Relaxed structures from a DFT study of the aqueous cleavage of the Si-O bond of Si(OH)3-OSi(OH)3 (a cluster model of SiO2) by water (helped by F⁻); 3 further explicit waters

They can include metastable forms and fragments. Learned potentials proposed many of the starting structures.

The reactants' complex (1 F, 14 H, 11 O and 2 Si atoms, charge -1, singlet), relaxed in B3LYP-D4 in a continuum of water:
28
pbc="F F F"
O 2.72 -0.037 0.917
Si 1.996 1.328 0.434
O 3.232 2.293 -0.046
O 1.179 2.115 1.61
O 0.983 1.014 -0.808
Si -0.456 0.948 -1.56
O -1.619 1.674 -0.68
O -0.394 1.698 -3.017
O -0.827 -0.609 -1.869
O -1.316 1.147 1.95
F 1.295 -2.1 1.127
O -1.126 -1.488 1.912
O 0.921 -2.494 -1.382
O -2.768 -1.815 -0.316
H 2.156 -0.872 1.019
H 3.03 3.214 -0.267
H 0.263 1.803 1.826
H -1.619 1.515 0.3
H -0.3 2.662 -3.032
H -0.12 -1.315 -1.728
H -1.263 0.145 2.011
H -1.919 1.443 2.648
H -1.708 -1.698 1.146
H -0.206 -1.729 1.619
H 1.771 -2.353 -1.825
H 1.106 -2.376 -0.403
H -2.87 -2.723 -0.638
H -2.142 -1.389 -0.947

The products' complex (1 F, 14 H, 11 O and 2 Si atoms, charge -1, singlet), relaxed in B3LYP-D4 in a continuum of water:
28
pbc="F F F"
O -0.682 2.389 -1.168
Si 0.544 1.421 -1.655
O 1.289 2.16 -2.914
O 0.08 -0.01 -2.271
O 1.524 1.217 -0.353
Si -0.893 0.631 2.115
O -1.924 1.232 0.988
O 0.466 1.541 2.116
O -1.596 0.804 3.584
O 1.471 -3.036 -0.654
F -0.832 -1.774 -0.622
O -3.195 -0.612 -0.462
O 3.099 -0.903 -0.223
O -0.595 -0.945 1.824
H -1.183 2.091 -0.372
H 1.604 3.067 -2.792
H -0.277 -0.701 -1.644
H -2.493 0.584 0.48
H 0.971 1.501 1.265
H -1.083 0.595 4.379
H 0.568 -2.626 -0.631
H 2.132 0.419 -0.319
H -2.37 -1.134 -0.631
H -3.453 -0.254 -1.325
H 2.534 -1.713 -0.339
H 3.467 -0.977 0.67
H 1.477 -3.683 0.067
H -0.65 -1.282 0.885

An intermediate (1 F, 14 H, 11 O and 2 Si atoms, charge -1, singlet), relaxed in B3LYP-D4 in a continuum of water:
28
pbc="F F F"
O -0.637 2.965 0.68
Si -0.446 1.971 -0.602
O 1.086 2.107 -1.203
O -1.545 2.444 -1.714
O -0.68 0.415 -0.2
Si -0.114 -1.086 -0.682
O -1.784 -1.585 -0.996
O 0.279 -1.437 -2.286
O 0.105 -2.267 0.516
O 2.138 0.411 2
F 1.243 2.533 2.462
O -3.034 0.313 -2.448
O 1.57 -0.485 -0.367
O 0.783 -1.609 3.081
H 0.05 2.871 1.389
H 1.586 1.273 -1.058
H -2.138 1.714 -2.044
H -1.852 -2.416 -1.487
H -2.618 -0.412 -1.9
H -0.677 -2.83 0.62
H 1.674 1.482 2.232
H 1.683 -0.284 2.557
H -3.946 0.381 -2.127
H 1.194 -1.234 -2.528
H 1.927 0.115 1.049
H 2.271 -1.124 -0.56
H 1.338 -2.313 3.449
H 0.543 -1.914 2.168
